Relaxed structures: R-3m RbNdO2(10-14) on P42/mnm TiO2(110)

2 cells of RbNdO2(10-14) on 3 of TiO2(110), with [1-210] along [1-11]; the film is strained by +4.2% and −2.0% in the plane and −0.9% along its normal. The learned potential PET-MAD placed the film on the substrate, for up to three pairs of terminations. DFT then relaxed up to 6 Å on each side of the interface, with the rest of the substrate held and the rest of the film rigid, and the same atoms of each slab alone.

The strained slab of R-3m RbNdO2(10-14) alone (14 Nd, 28 O and 14 Rb atoms), relaxed in r2SCAN+rVV10:
56
Lattice="2.9574 6.4877 0 -5.9148 6.4877 0 0 0 30.24" pbc="T T F"
Rb -1.428 3.352 7.053
Rb 0.053 6.595 7.051
O -2.994 5.933 7.225
O -1.515 9.177 7.224
Nd -3.615 8.175 7.385
Nd -2.137 11.419 7.385
O 0.038 0.753 7.482
O 1.516 3.997 7.482
O -3.858 8.281 9.651
O -2.379 11.524 9.651
Nd -0.189 0.854 9.843
Nd 1.29 4.098 9.843
Rb -2.338 5.697 9.895
Rb -0.858 8.94 9.894
O -0.898 3.13 10.078
O 0.581 6.374 10.078
O -0.292 0.858 12.263
O 1.186 4.102 12.263
Nd -1.051 3.221 12.496
Nd 0.428 6.465 12.496
Rb -3.272 8.095 12.501
Rb -1.793 11.339 12.501
O -1.811 5.589 12.731
O -0.332 8.832 12.731
O -1.177 3.192 14.887
O 0.301 6.436 14.887
Rb 0.28 0.698 15.124
Rb 1.758 3.942 15.124
Nd -1.935 5.555 15.12
Nd -0.457 8.799 15.12
O -4.174 4.679 15.355
O -2.696 7.923 15.355
O -2.062 5.527 17.511
O -0.584 8.771 17.511
Rb -0.605 3.033 17.748
Rb 0.873 6.276 17.748
Nd -2.82 7.89 17.744
Nd -1.342 11.134 17.744
O -5.059 7.014 17.978
O -3.581 10.258 17.978
O -2.988 7.991 20.207
O -1.509 11.235 20.207
Rb -1.567 5.443 20.406
Rb -0.088 8.687 20.406
Nd -5.212 7.037 20.465
Nd -3.733 10.281 20.465
O -0.077 2.866 20.669
O 1.402 6.11 20.669
O -5.449 7.146 22.845
O -3.97 10.39 22.845
Nd -0.346 2.983 23.022
Nd 1.132 6.227 23.022
O -0.987 5.23 23.12
O 0.492 8.474 23.12
Rb -3.977 4.558 23.304
Rb -2.498 7.802 23.304
